Relaxed structures: P4/mbm KAlF4(001) on I23 Bi12GeO20(100)

4 cells of KAlF4(001) on 1 of Bi12GeO20(100), with [010] along [001]; the film is strained by +1.5% and +1.5% in the plane and −0.4% along its normal. The learned potential PET-MAD placed the film on the substrate, for up to three pairs of terminations. DFT then relaxed up to 6 Å on each side of the interface, with the rest of the substrate held and the rest of the film rigid, and the same atoms of each slab alone.

The interface (24 Al, 48 Bi, 96 F, 4 Ge, 24 K and 80 O atoms), relaxed in r2SCAN+rVV10:
276
Lattice="10.1127 0 0 0 10.1127 0 0 0 51.84" pbc="T T F"
O 8.972 1.001 6.667
O 1.145 9.11 6.671
Ge 0.001 0 7.507
Bi 8.149 2.859 7.504
Bi 1.971 7.251 7.499
O 6.221 2.245 7.563
O 3.896 7.87 7.569
Bi 1.538 3.21 7.886
Bi 8.581 6.895 7.886
O 3.36 2.311 8.072
O 6.755 7.786 8.071
O 0.919 1.095 8.578
O 9.195 9.016 8.576
O 7.653 5.002 8.734
O 2.462 5.104 8.733
Bi 4.951 3.212 9.147
Bi 6.803 0.087 9.197
Bi 5.166 6.891 9.151
Bi 3.314 10.018 9.198
O 8.195 2.045 9.482
O 1.918 8.063 9.478
O 0.509 3.506 9.819
O 9.601 6.607 9.821
O 5.13 1.319 10.066
O 4.985 8.787 10.068
Bi 9.955 1.7 10.748
Bi 0.159 8.413 10.747
O 3.253 3.267 10.772
Bi 2.003 4.959 10.793
Bi 8.112 5.151 10.795
O 6.859 6.84 10.774
O 2.491 0.169 11.148
O 7.625 9.943 11.148
O 6.146 4.064 11.558
O 3.967 6.046 11.555
Bi 3.286 1.825 12.397
O 8.764 2.557 12.427
O 1.349 7.556 12.427
Bi 6.827 8.288 12.397
Ge 5.056 5.056 12.549
Bi 6.827 1.825 12.701
O 1.349 2.557 12.672
O 8.764 7.556 12.672
Bi 3.286 8.288 12.701
O 4.033 4.033 13.572
O 6.079 6.079 13.572
O 7.613 0.123 13.898
O 2.5 9.99 13.898
Bi 8.288 4.904 14.32
Bi 1.825 5.208 14.32
Bi 0.152 1.771 14.374
Bi 9.961 8.342 14.374
O 7.036 3.077 14.529
O 3.077 7.036 14.529
O 4.934 1.349 15.049
O 5.179 8.764 15.049
O 9.99 3.708 15.106
O 0.123 6.405 15.106
O 1.98 1.98 15.626
O 8.133 8.133 15.626
Bi 3.231 0.152 15.835
Bi 5.208 3.286 15.78
Bi 4.904 6.827 15.78
Bi 6.881 9.961 15.835
O 2.557 4.934 16.257
O 7.556 5.179 16.257
O 9.09 1.023 16.582
O 1.023 9.09 16.582
O 6.405 2.5 17.483
Bi 1.771 3.231 17.453
Bi 8.342 6.881 17.453
O 3.708 7.613 17.483
Ge 0 0 17.605
O 3.708 2.5 17.728
O 6.405 7.613 17.728
Bi 8.342 3.231 17.758
Bi 1.771 6.881 17.758
O 1.023 1.023 18.628
O 9.09 9.09 18.628
O 7.556 4.934 18.954
O 2.557 5.179 18.954
Bi 6.881 0.152 19.376
Bi 4.904 3.286 19.43
Bi 5.208 6.827 19.43
Bi 3.231 9.961 19.376
O 8.133 1.98 19.585
O 1.98 8.133 19.585
O 0.123 3.708 20.105
O 9.99 6.405 20.105
O 5.179 1.349 20.162
O 4.934 8.764 20.162
O 3.077 3.077 20.682
O 7.036 7.036 20.682
Bi 9.961 1.771 20.837
Bi 0.152 8.342 20.837
Bi 1.825 4.904 20.891
Bi 8.288 5.208 20.891
O 2.471 0.157 21.277
O 7.646 9.96 21.275
O 6.134 4.128 21.678
O 3.978 5.991 21.68
Bi 3.277 1.762 22.496
O 8.79 2.57 22.516
O 1.324 7.549 22.521
Bi 6.837 8.355 22.495
Ge 5.059 5.061 22.695
Bi 6.867 1.871 22.786
O 1.352 2.554 22.808
O 8.764 7.566 22.803
Bi 3.248 8.245 22.792
O 4.226 3.945 23.796
O 5.898 6.182 23.786
O 7.602 0.133 23.921
O 2.512 9.99 23.922
Bi 0.349 1.877 24.579
O 6.991 2.999 24.63
O 3.134 7.114 24.638
Bi 9.769 8.231 24.575
Bi 8.207 4.86 24.733
Bi 1.947 5.254 24.756
O 4.945 1.28 25.219
O 5.174 8.843 25.213
O 9.902 3.682 25.417
O 0.194 6.409 25.39
O 2.208 2.055 25.602
O 7.903 8.068 25.592
Bi 3.271 0.178 25.85
Bi 5.097 3.4 25.808
Bi 5.067 6.724 25.805
Bi 6.843 9.95 25.848
O 6.823 5.032 26.284
O 3.334 5.095 26.302
K 7.862 2.785 28.065
K 2.394 7.438 28.097
K 2.414 2.852 28.174
K 7.821 7.369 28.183
F 2.491 0.018 28.65
F 7.742 0.102 28.647
F 5.173 2.619 28.576
F 5.072 7.596 28.574
F 0.059 2.817 28.976
F 8.053 5.066 28.985
F 2.18 5.154 28.993
F 0.075 7.404 28.972
F 3.608 1.575 30.3
F 6.633 8.651 30.296
Al 2.601 0.057 30.436
Al 7.641 0.058 30.431
F 6.139 1.089 30.368
Al 5.118 2.591 30.391
F 6.636 3.599 30.447
F 4.055 4.077 30.351
F 6.188 6.149 30.355
F 3.608 6.624 30.447
Al 5.126 7.635 30.39
F 4.099 9.134 30.357
F 1.099 1.081 30.498
F 8.642 1.581 30.539
F 1.6 8.646 30.538
F 9.142 9.142 30.483
Al 0.063 2.573 30.697
Al 2.573 5.12 30.672
Al 7.67 5.102 30.668
Al 0.066 7.653 30.695
F 1.587 3.582 30.898
F 8.656 6.642 30.889
F 9.148 4.064 31.016
F 1.098 6.166 31.023
F 7.536 0.002 32.198
F 2.716 0.102 32.201
F 5.066 2.562 32.16
F 5.174 7.67 32.158
F 0.06 2.331 32.431
F 2.884 5.121 32.389
F 7.365 5.104 32.386
F 0.061 7.903 32.427
K 0.069 0.062 33.62
K 5.125 0.062 33.62
K 2.597 2.589 33.621
K 7.653 2.589 33.621
K 0.069 5.118 33.62
K 5.125 5.118 33.62
K 2.597 7.646 33.621
K 7.653 7.646 33.621
F 2.596 0.061 34.908
F 7.652 0.061 34.908
F 0.071 2.59 34.909
F 5.128 2.59 34.909
F 2.596 5.117 34.908
F 7.652 5.117 34.908
F 0.071 7.646 34.909
F 5.128 7.646 34.909
Al 2.598 0.062 36.671
Al 7.654 0.062 36.671
F 1.056 1.047 36.671
F 6.112 1.047 36.671
F 3.583 1.605 36.672
F 8.639 1.605 36.672
Al 0.07 2.59 36.671
Al 5.126 2.59 36.671
F 1.611 3.576 36.67
F 6.668 3.576 36.67
F 4.14 4.132 36.671
F 9.196 4.132 36.671
Al 2.598 5.118 36.671
Al 7.654 5.118 36.671
F 1.056 6.103 36.671
F 6.112 6.103 36.671
F 3.583 6.661 36.672
F 8.639 6.661 36.672
Al 0.07 7.646 36.671
Al 5.126 7.646 36.671
F 1.611 8.632 36.67
F 6.668 8.632 36.67
F 4.14 9.188 36.671
F 9.196 9.188 36.671
F 2.599 0.062 38.433
F 7.656 0.062 38.433
F 0.068 2.59 38.433
F 5.124 2.59 38.433
F 2.599 5.119 38.433
F 7.656 5.119 38.433
F 0.068 7.646 38.433
F 5.124 7.646 38.433
K 0.069 0.062 39.721
K 5.125 0.062 39.721
K 2.597 2.589 39.722
K 7.653 2.589 39.722
K 0.069 5.118 39.721
K 5.125 5.118 39.721
K 2.597 7.646 39.722
K 7.653 7.646 39.722
F 2.585 0.057 41.019
F 7.641 0.057 41.019
F 0.063 2.594 41.019
F 5.119 2.594 41.019
F 2.585 5.113 41.019
F 7.641 5.113 41.019
F 0.063 7.651 41.019
F 5.119 7.651 41.019
Al 2.586 0.063 42.785
Al 7.642 0.063 42.785
F 1.053 1.058 42.781
F 6.109 1.058 42.781
F 3.597 1.58 42.765
F 8.653 1.58 42.765
Al 0.057 2.59 42.785
Al 5.113 2.59 42.785
F 1.571 3.605 42.782
F 6.627 3.605 42.782
F 4.119 4.124 42.78
F 9.175 4.124 42.78
Al 2.586 5.119 42.785
Al 7.642 5.119 42.785
F 1.053 6.114 42.781
F 6.109 6.114 42.781
F 3.597 6.636 42.765
F 8.653 6.636 42.765
Al 0.057 7.647 42.785
Al 5.113 7.647 42.785
F 1.571 8.661 42.782
F 6.627 8.661 42.782
F 4.119 9.181 42.78
F 9.175 9.181 42.78
F 2.59 0.067 44.551
F 7.646 0.067 44.551
F 0.051 2.585 44.551
F 5.107 2.585 44.551
F 2.59 5.123 44.551
F 7.646 5.123 44.551
F 0.051 7.641 44.551
F 5.107 7.641 44.551
K 0.061 0.057 45.169
K 5.118 0.057 45.169
K 0.061 5.114 45.169
K 5.118 5.114 45.169

The strained slab of P4/mbm KAlF4(001) alone (24 Al, 96 F and 24 K atoms), relaxed in r2SCAN+rVV10:
144
Lattice="10.1127 0 0 0 10.1127 0 0 0 30.24" pbc="T T F"
K 7.67 7.682 6.65
K 2.615 2.626 6.65
K 7.671 2.626 6.654
K 2.616 7.683 6.654
F 2.505 0.105 7.25
F 7.568 0.103 7.249
F 0.093 2.513 7.247
F 2.517 5.16 7.247
F 7.557 5.161 7.249
F 0.092 7.582 7.246
F 5.148 2.525 7.25
F 5.15 7.571 7.25
F 4.084 4.095 8.934
F 9.139 4.093 8.918
F 4.084 9.152 8.92
F 9.141 9.153 8.929
Al 2.575 0.06 9.009
Al 7.631 0.06 9.009
F 3.57 1.592 9.014
F 8.626 1.592 9.017
Al 0.05 2.585 9.007
Al 5.106 2.586 9.01
F 1.581 3.582 9.012
F 6.638 3.581 9.02
Al 2.575 5.117 9.008
Al 7.631 5.117 9.008
F 3.57 6.649 9.021
F 8.626 6.649 9.01
Al 0.049 7.643 9.007
Al 5.106 7.642 9.009
F 1.581 8.638 9.017
F 6.637 8.638 9.014
F 1.059 1.069 9.13
F 6.115 1.069 9.121
F 1.059 6.127 9.118
F 6.116 6.127 9.134
F 2.648 0.018 10.771
F 7.697 0.02 10.771
F 5.065 2.65 10.772
F 0.007 2.661 10.768
F 2.636 5.076 10.77
F 7.709 5.075 10.77
F 0.009 7.705 10.769
F 5.063 7.716 10.771
K 0.075 0.072 12.067
K 5.131 0.072 12.067
K 2.603 2.599 12.068
K 7.659 2.599 12.068
K 0.075 5.128 12.067
K 5.131 5.128 12.067
K 2.603 7.656 12.068
K 7.659 7.656 12.068
F 2.602 0.071 13.355
F 7.658 0.071 13.355
F 0.077 2.6 13.356
F 5.133 2.6 13.356
F 2.602 5.127 13.355
F 7.658 5.127 13.355
F 0.077 7.656 13.356
F 5.133 7.656 13.356
Al 2.603 0.072 15.118
Al 7.66 0.072 15.118
F 1.061 1.057 15.118
F 6.117 1.057 15.118
F 3.589 1.615 15.119
F 8.645 1.615 15.119
Al 0.075 2.6 15.118
Al 5.131 2.6 15.118
F 1.617 3.586 15.118
F 6.673 3.586 15.118
F 4.146 4.142 15.119
F 9.202 4.142 15.119
Al 2.603 5.128 15.118
Al 7.66 5.128 15.118
F 1.061 6.113 15.118
F 6.117 6.113 15.118
F 3.589 6.671 15.119
F 8.645 6.671 15.119
Al 0.075 7.656 15.118
Al 5.131 7.656 15.118
F 1.617 8.642 15.118
F 6.673 8.642 15.118
F 4.146 9.198 15.119
F 9.202 9.198 15.119
F 2.605 0.072 16.881
F 7.661 0.072 16.881
F 0.073 2.6 16.88
F 5.129 2.6 16.88
F 2.605 5.129 16.881
F 7.661 5.129 16.881
F 0.073 7.656 16.88
F 5.129 7.656 16.88
K 0.075 0.072 18.168
K 5.131 0.072 18.168
K 2.603 2.599 18.169
K 7.659 2.599 18.169
K 0.075 5.128 18.168
K 5.131 5.128 18.168
K 2.603 7.656 18.169
K 7.659 7.656 18.169
F 2.59 0.067 19.466
F 7.647 0.067 19.466
F 0.068 2.604 19.466
F 5.125 2.604 19.466
F 2.59 5.123 19.466
F 7.647 5.123 19.466
F 0.068 7.661 19.466
F 5.125 7.661 19.466
Al 2.592 0.073 21.232
Al 7.648 0.073 21.232
F 1.058 1.068 21.228
F 6.115 1.068 21.228
F 3.602 1.589 21.212
F 8.659 1.589 21.212
Al 0.062 2.6 21.232
Al 5.119 2.6 21.232
F 1.577 3.615 21.23
F 6.633 3.615 21.23
F 4.124 4.134 21.228
F 9.18 4.134 21.228
Al 2.592 5.129 21.232
Al 7.648 5.129 21.232
F 1.058 6.124 21.228
F 6.115 6.124 21.228
F 3.602 6.646 21.212
F 8.659 6.646 21.212
Al 0.062 7.657 21.232
Al 5.119 7.657 21.232
F 1.577 8.671 21.23
F 6.633 8.671 21.23
F 4.124 9.191 21.228
F 9.18 9.191 21.228
F 2.595 0.077 22.998
F 7.652 0.077 22.998
F 0.056 2.595 22.998
F 5.112 2.595 22.998
F 2.595 5.133 22.998
F 7.652 5.133 22.998
F 0.056 7.651 22.998
F 5.112 7.651 22.998
K 0.067 0.067 23.616
K 5.123 0.067 23.616
K 0.067 5.123 23.616
K 5.123 5.123 23.616

The interface (24 Al, 48 Bi, 96 F, 4 Ge, 24 K and 80 O atoms), relaxed in r2SCAN+rVV10:
276
Lattice="10.1127 0 0 0 10.1127 0 0 0 51.84" pbc="T T F"
O 3.459 5.045 6.705
O 6.66 5.066 6.708
Bi 6.849 0.262 7.207
Bi 5 3.392 7.162
Bi 5.116 6.715 7.162
Bi 3.261 9.844 7.21
O 7.903 2.098 7.531
O 2.202 8.006 7.526
O 0.222 3.726 7.662
O 9.889 6.387 7.662
O 5.136 1.267 7.853
O 4.972 8.838 7.858
Bi 1.959 4.95 8.208
Bi 8.158 5.164 8.214
O 3.146 3.088 8.41
O 6.968 7.024 8.414
Bi 9.818 1.906 8.474
Bi 0.289 8.207 8.475
O 2.481 0.173 9.076
O 7.629 9.938 9.075
O 5.867 3.922 9.174
O 4.243 6.187 9.172
Bi 3.268 1.909 10.208
O 8.792 2.553 10.248
O 1.318 7.559 10.246
Bi 6.843 8.205 10.208
Ge 5.055 5.056 10.271
Bi 6.854 1.759 10.511
O 1.328 2.568 10.494
O 8.782 7.541 10.498
Bi 3.256 8.353 10.511
O 3.977 4.139 11.301
O 6.13 5.974 11.304
O 7.649 0.158 11.735
O 2.467 9.956 11.733
Bi 8.288 4.904 12.118
Bi 1.825 5.208 12.118
Bi 0.152 1.771 12.172
Bi 9.961 8.342 12.172
O 7.036 3.077 12.327
O 3.077 7.036 12.327
O 4.934 1.349 12.847
O 5.179 8.764 12.847
O 9.99 3.708 12.904
O 0.123 6.405 12.904
O 1.98 1.98 13.424
O 8.133 8.133 13.424
Bi 3.231 0.152 13.633
Bi 5.208 3.286 13.579
Bi 4.904 6.827 13.579
Bi 6.881 9.961 13.633
O 2.557 4.934 14.055
O 7.556 5.179 14.055
O 9.09 1.023 14.381
O 1.023 9.09 14.381
O 6.405 2.5 15.281
Bi 1.771 3.231 15.252
Bi 8.342 6.881 15.252
O 3.708 7.613 15.281
Ge 0 0 15.404
O 3.708 2.5 15.526
O 6.405 7.613 15.526
Bi 8.342 3.231 15.556
Bi 1.771 6.881 15.556
O 1.023 1.023 16.427
O 9.09 9.09 16.427
O 7.556 4.934 16.752
O 2.557 5.179 16.752
Bi 6.881 0.152 17.174
Bi 4.904 3.286 17.229
Bi 5.208 6.827 17.229
Bi 3.231 9.961 17.174
O 8.133 1.98 17.383
O 1.98 8.133 17.383
O 0.123 3.708 17.904
O 9.99 6.405 17.904
O 5.179 1.349 17.96
O 4.934 8.764 17.96
O 3.077 3.077 18.48
O 7.036 7.036 18.48
Bi 9.961 1.771 18.635
Bi 0.152 8.342 18.635
Bi 1.825 4.904 18.689
Bi 8.288 5.208 18.689
O 2.5 0.123 19.111
O 7.613 9.99 19.111
O 6.079 4.033 19.437
O 4.033 6.079 19.437
Bi 3.286 1.825 20.308
O 8.764 2.557 20.337
O 1.349 7.556 20.337
Bi 6.827 8.288 20.308
Ge 5.056 5.056 20.46
Bi 6.827 1.825 20.612
O 1.349 2.557 20.583
O 8.764 7.556 20.583
Bi 3.286 8.288 20.612
O 3.963 4.079 21.464
O 6.151 6.032 21.464
O 7.605 0.143 21.858
O 2.509 9.969 21.858
Bi 8.111 4.952 22.225
Bi 2.004 5.158 22.223
Bi 0.181 1.717 22.272
O 6.893 3.235 22.271
O 3.221 6.876 22.27
Bi 9.933 8.394 22.272
O 4.994 1.328 22.949
O 5.121 8.783 22.948
O 9.62 3.512 23.214
O 0.493 6.598 23.212
O 1.947 2.075 23.545
O 8.167 8.037 23.546
Bi 3.31 0.109 23.807
Bi 4.939 6.888 23.849
Bi 6.805 10.001 23.807
Bi 5.176 3.223 23.851
O 2.484 5.04 24.278
O 7.63 5.069 24.28
O 9.142 1.07 24.388
O 0.973 9.037 24.386
O 6.712 2.359 25.033
O 3.402 7.751 25.03
Bi 8.559 3.205 25.141
Bi 1.556 6.904 25.138
Ge 0.002 10.11 25.439
O 3.929 2.255 25.466
Bi 2.016 2.908 25.537
Bi 8.099 7.202 25.539
O 6.185 7.853 25.468
O 1.095 1.056 26.262
O 9.025 9.049 26.267
K 5.131 2.417 27.955
K 4.993 7.652 27.958
K 0.011 2.416 28.355
K 0.005 7.655 28.352
F 2.551 2.531 28.703
F 7.623 2.473 28.723
F 0.01 5.033 28.697
F 5.063 5.032 28.655
F 7.577 7.534 28.694
F 2.505 7.598 28.726
F 5.059 10.091 28.736
F 0.018 10.091 28.838
F 6.046 3.492 30.427
Al 5.065 5.034 30.421
F 4.083 6.576 30.426
F 6.585 0.981 30.518
F 4.078 1.52 30.491
Al 2.57 2.524 30.481
Al 7.566 2.505 30.491
F 1.026 3.522 30.499
F 3.544 4.047 30.465
F 8.622 3.998 30.482
Al 0.008 5.034 30.477
F 6.586 6.021 30.459
F 1.508 6.069 30.482
F 9.102 6.546 30.493
Al 7.56 7.543 30.474
Al 2.563 7.561 30.494
F 6.052 8.547 30.481
F 8.617 9.037 30.544
F 3.545 9.086 30.526
Al 5.065 10.09 30.484
F 1.514 1.03 30.559
F 9.098 1.496 30.599
F 1.03 8.569 30.606
Al 0.009 10.09 30.572
F 2.576 2.548 32.25
F 0.007 5.036 32.242
F 5.067 5.035 32.197
F 7.554 7.524 32.243
F 7.533 2.559 32.255
F 2.597 7.503 32.258
F 0.003 10.088 32.322
F 5.07 10.088 32.252
K 0.01 2.506 33.544
K 5.066 2.506 33.544
K 2.538 5.033 33.543
K 7.595 5.033 33.543
K 0.01 7.562 33.544
K 5.066 7.562 33.544
K 2.538 10.09 33.543
K 7.595 10.09 33.543
F 2.54 2.505 34.832
F 7.597 2.505 34.832
F 0.009 5.034 34.831
F 5.065 5.034 34.831
F 2.54 7.562 34.832
F 7.597 7.562 34.832
F 0.009 10.09 34.831
F 5.065 10.09 34.831
F 1.553 0.963 36.594
F 6.609 0.963 36.594
F 4.08 1.519 36.593
F 9.137 1.519 36.593
Al 2.539 2.505 36.594
Al 7.595 2.505 36.594
F 0.996 3.49 36.594
F 6.052 3.49 36.594
F 3.525 4.048 36.593
F 8.581 4.048 36.593
Al 0.011 5.033 36.594
Al 5.067 5.033 36.594
F 1.553 6.019 36.594
F 6.609 6.019 36.594
F 4.08 6.575 36.593
F 9.137 6.575 36.593
Al 2.539 7.562 36.594
Al 7.595 7.562 36.594
F 0.996 8.546 36.594
F 6.052 8.546 36.594
F 3.525 9.104 36.593
F 8.581 9.104 36.593
Al 0.011 10.089 36.594
Al 5.067 10.089 36.594
F 2.537 2.505 38.355
F 7.593 2.505 38.355
F 0.012 5.033 38.356
F 5.069 5.033 38.356
F 2.537 7.561 38.355
F 7.593 7.561 38.355
F 0.012 10.089 38.356
F 5.069 10.089 38.356
K 0.01 2.506 39.645
K 5.066 2.506 39.645
K 2.538 5.033 39.644
K 7.595 5.033 39.644
K 0.01 7.562 39.645
K 5.066 7.562 39.645
K 2.538 10.09 39.644
K 7.595 10.09 39.644
F 2.532 2.501 40.942
F 7.588 2.501 40.942
F 5.054 5.038 40.942
F 10.11 5.038 40.942
F 2.532 7.557 40.942
F 7.588 7.557 40.942
F 5.054 10.094 40.942
F 10.11 10.094 40.942
F 1.531 0.971 42.703
F 6.588 0.971 42.703
F 4.04 1.49 42.705
F 9.097 1.49 42.705
Al 2.526 2.505 42.708
Al 7.582 2.505 42.708
F 1.01 3.515 42.688
F 6.066 3.515 42.688
F 3.522 4.037 42.703
F 8.578 4.037 42.703
Al 5.055 5.032 42.708
Al 10.112 5.032 42.708
F 1.531 6.027 42.703
F 6.588 6.027 42.703
F 4.04 6.546 42.705
F 9.097 6.546 42.705
Al 2.526 7.561 42.708
Al 7.582 7.561 42.708
F 1.01 8.572 42.688
F 6.066 8.572 42.688
F 3.522 9.094 42.703
F 8.578 9.094 42.703
Al 5.055 10.088 42.708
Al 10.112 10.088 42.708
F 2.52 2.51 44.474
F 7.576 2.51 44.474
F 0.003 5.028 44.474
F 5.059 5.028 44.474
F 2.52 7.567 44.474
F 7.576 7.567 44.474
F 0.003 10.085 44.474
F 5.059 10.085 44.474
K 2.531 5.038 45.092
K 7.587 5.038 45.092
K 2.531 10.094 45.092
K 7.587 10.094 45.092
